Relaxed point defects in NbN (P-6m2)

Each is one defect in a periodic cell, named by the atoms that it adds and removes. Nearby atoms may have rearranged, and its site needn't be the most stable one. Unless it was free, the lattice is the bulk crystal's, which may come from another functional.

Cu in place of one Nb atom (CuN32Nb31), relaxed in PBEsol:
64
Lattice="-1.4675 7.6251 -5.7133 7.3373 2.5417 -5.7133 1.4675 -7.6251 -5.7133" pbc="T T T"
N 5.879 1.703 -12.865
N 4.403 4.236 -12.851
N 4.406 -0.843 -12.847
N 7.331 -0.847 -12.843
N 2.928 1.69 -12.849
N 5.87 6.786 -12.849
Nb 7.362 -2.559 -11.427
Nb 2.91 -0.013 -11.427
Nb 5.872 0.001 -11.427
Nb 4.396 2.539 -11.427
Nb 7.336 2.542 -11.427
Nb 5.869 5.09 -11.427
N 5.877 -3.393 -10.005
N 4.406 -0.843 -10.006
N 7.331 -0.847 -10.01
N 2.928 1.69 -10.004
N 5.879 1.703 -9.988
N 1.474 4.236 -10.007
N 4.403 4.236 -10.002
N 2.938 6.772 -10.007
N 5.87 6.786 -10.004
N 1.552 -0.896 -9.949
N -0.001 1.789 -9.949
N 4.32 9.273 -9.949
Nb -0.001 0 -8.652
Nb 2.929 -5.076 -8.571
Nb 5.865 -5.091 -8.571
Nb 1.477 -2.538 -8.569
Nb 4.407 -2.544 -8.569
Nb 7.342 -2.533 -8.571
Nb 2.937 -0.01 -8.569
Nb 5.86 0.002 -8.571
Nb 1.461 2.549 -8.569
Nb 4.397 2.534 -8.569
Nb 0.01 5.087 -8.571
Nb 2.94 5.081 -8.571
Nb 5.874 5.092 -8.569
Nb 1.469 7.615 -8.571
Nb 4.393 7.627 -8.569
N 1.467 -5.836 -7.191
N 5.788 1.648 -7.191
N -0.003 1.683 -7.152
N 0.084 6.729 -7.191
N 2.941 -3.389 -7.133
N 4.405 -0.853 -7.133
N 1.455 -0.84 -7.149
N 2.931 1.7 -7.13
N 1.466 4.23 -7.133
N 4.409 4.232 -7.135
Nb 2.912 -5.101 -5.713
Nb 1.464 -2.545 -5.713
Nb 4.403 -2.542 -5.713
Nb 2.936 0.005 -5.713
Nb 5.874 0.029 -5.713
Nb 1.468 2.54 -5.713
Nb 4.43 2.528 -5.713
Nb -0.001 5.112 -5.713
Nb 2.938 5.082 -5.713
Cu -1.465 7.623 -5.713
N 1.455 -0.84 -4.277
N -0.003 1.683 -4.275
N 2.931 1.7 -4.297
N 1.466 4.23 -4.293
Nb -0.001 0 -2.775

Cu in place of one N atom (CuN31Nb32), relaxed in PBEsol:
64
Lattice="-1.4675 7.6251 -5.7133 7.3373 2.5417 -5.7133 1.4675 -7.6251 -5.7133" pbc="T T T"
Nb 4.416 2.55 -14.287
Nb 7.347 2.447 -14.23
N 4.399 -0.841 -12.856
N 7.334 -0.823 -12.874
N 2.965 1.689 -12.882
N 5.859 1.685 -12.831
N 4.384 4.233 -12.833
N 5.867 6.802 -12.833
Nb 7.25 -2.488 -11.477
Nb 1.559 2.587 -11.477
Nb 5.88 10.073 -11.477
Nb 4.387 -2.534 -11.423
Nb 2.928 0.008 -11.426
Nb 5.859 0.016 -11.423
Nb 4.421 2.546 -11.423
Nb 2.945 5.099 -11.424
Nb 5.88 5.082 -11.419
Nb 4.398 7.616 -11.424
N 5.834 -3.369 -9.997
N 1.475 -0.882 -9.997
N 4.388 -0.834 -9.997
N 7.305 -0.82 -9.997
Cu -0.004 1.704 -9.997
N 2.973 1.712 -9.997
N 5.878 1.699 -9.997
N 4.416 4.248 -9.997
N 1.501 4.257 -9.997
N 2.94 6.78 -9.997
N 5.87 6.767 -9.997
N 4.405 9.287 -9.997
Nb 1.476 -2.553 -8.57
Nb 4.387 -2.534 -8.571
Nb 2.928 0.008 -8.568
Nb 5.859 0.016 -8.57
Nb 4.421 2.546 -8.57
Nb 0.003 5.073 -8.573
Nb 2.945 5.099 -8.57
Nb 5.88 5.082 -8.575
Nb 1.475 7.625 -8.573
Nb 4.398 7.616 -8.57
Nb 7.251 -2.488 -8.517
Nb 1.559 2.587 -8.516
N 2.942 -3.368 -7.162
N 5.859 1.685 -7.162
N 4.384 4.234 -7.16
N 0.023 6.761 -7.168
N 1.49 -0.864 -7.112
N 4.399 -0.841 -7.138
N 0.007 1.695 -7.111
N 2.965 1.689 -7.112
N 1.474 4.257 -7.118
Nb 1.471 -2.552 -5.707
Nb 0.011 0.002 -5.705
Nb 2.942 0 -5.707
Nb 1.475 2.538 -5.705
Nb 4.416 2.55 -5.707
Nb 0.009 5.072 -5.71
N 1.473 -0.852 -4.284
N 0.011 1.692 -4.284
N 2.945 1.698 -4.284
N 1.471 4.234 -4.284
Nb 0.011 0.002 -2.862
Nb 1.475 2.538 -2.862
N 0.007 1.695 -1.455
